Relaxed surfaces of CdInF3 (P4/nmm)

Miller indices refer to the conventional cell with roughly a = 3.9 Å, c = 11.2 Å. A slab's termination, or an adsorbate's site, needn't be the most stable one. Unless it was free, the lattice is the bulk crystal's, which may come from another functional.

A (001) slab (4 Cd, 12 F and 4 In atoms), relaxed in r2SCAN+rVV10:
20
Lattice="3.8241 0 0 0 3.8241 0 0 0 32.9314" pbc="T T F"
In 2.868 2.868 7.173
F 2.868 0.956 8.625
F 0.956 2.868 8.625
Cd 0.956 0.956 9.968
F 2.868 0.956 11.304
F 0.956 2.868 11.304
Cd 2.868 2.868 12.631
F 2.868 0.956 13.989
F 0.956 2.868 13.989
In 0.956 0.956 15.405
In 2.868 2.868 17.527
F 2.868 0.956 18.942
F 0.956 2.868 18.942
Cd 0.956 0.956 20.3
F 2.868 0.956 21.628
F 0.956 2.868 21.628
Cd 2.868 2.868 22.963
F 2.868 0.956 24.306
F 0.956 2.868 24.306
In 0.956 0.956 25.758

A (103) slab (8 Cd, 24 F and 8 In atoms), relaxed in r2SCAN+rVV10:
40
Lattice="3.8241 0 0 0 15.4484 0 0 0 24.7686" pbc="T T F"
In 0.956 1.05 7.258
F 0.956 3.378 7.313
F 2.868 6.269 8.077
Cd 2.868 4.061 8.381
F 2.868 1.808 8.495
F 0.956 9.151 8.496
Cd 0.956 7.05 9.107
In 2.868 10.22 9.428
F 0.956 4.86 9.473
F 0.956 0.33 9.679
In 0.956 13.412 9.688
F 2.868 7.983 10.157
Cd 2.868 1.149 10.733
F 2.868 3.459 10.657
F 2.868 14.263 10.852
F 0.956 6.613 11.453
Cd 0.956 4.275 11.696
F 0.956 1.976 11.806
F 0.956 12.748 12.036
In 0.956 10.426 12.309
In 2.868 7.522 12.46
F 2.868 5.199 12.732
F 2.868 0.523 12.963
Cd 2.868 13.672 13.073
F 2.868 11.334 13.315
F 0.956 3.685 13.917
Cd 0.956 1.35 14.035
F 0.956 14.488 14.112
F 0.956 9.964 14.611
F 2.868 2.169 15.089
In 2.868 4.535 15.08
In 0.956 7.727 15.34
F 2.868 13.087 15.296
Cd 2.868 10.897 15.662
F 0.956 0.691 16.273
F 2.868 8.796 16.273
Cd 0.956 13.886 16.388
F 0.956 11.678 16.691
In 2.868 1.449 17.511
F 2.868 14.569 17.455

A (104) slab (10 Cd, 30 F and 10 In atoms), relaxed in r2SCAN+rVV10 with the first 20 atoms held:
50
Lattice="3.8241 0 0 0 18.4667 0 0 0 26.5328" pbc="T T F"
In 0.956 14.838 11.475
F 0.956 17.216 11.579
F 0.956 3.421 11.66
Cd 0.956 5.75 11.69
F 0.956 8.092 11.74
F 2.868 1.837 12.731
F 2.868 15.633 12.65
Cd 2.868 17.975 12.701
F 2.868 6.508 12.811
In 2.868 8.887 12.915
In 0.956 11.67 13.617
F 0.956 14.049 13.721
F 0.956 0.253 13.802
Cd 0.956 2.582 13.832
F 0.956 4.924 13.883
F 2.868 12.465 14.793
Cd 2.868 14.808 14.843
F 2.868 17.136 14.873
F 2.868 3.341 14.954
In 2.868 5.719 15.058
In 0.956 2.935 7.075
F 0.956 5.279 7.317
F 2.868 3.588 8.362
Cd 2.868 5.869 8.426
F 2.868 8.139 8.419
F 0.956 11.008 9.34
In 0.956 18.045 9.287
F 0.956 1.956 9.402
Cd 0.956 8.815 9.508
F 0.956 6.579 9.572
F 2.868 0.357 10.512
Cd 2.868 2.678 10.535
In 2.868 11.901 10.477
F 2.868 5.008 10.607
F 2.868 9.591 10.724
F 0.956 10.966 15.809
F 0.956 15.549 15.926
F 0.956 1.734 16.021
Cd 0.956 17.879 15.998
In 0.956 8.656 16.056
Cd 2.868 11.742 17.024
F 2.868 13.978 16.96
F 2.868 0.134 17.131
In 2.868 2.512 17.246
F 2.868 9.549 17.192
F 0.956 12.418 18.114
Cd 0.956 14.688 18.107
F 0.956 16.969 18.171
F 2.868 15.278 19.216
In 2.868 17.622 19.457
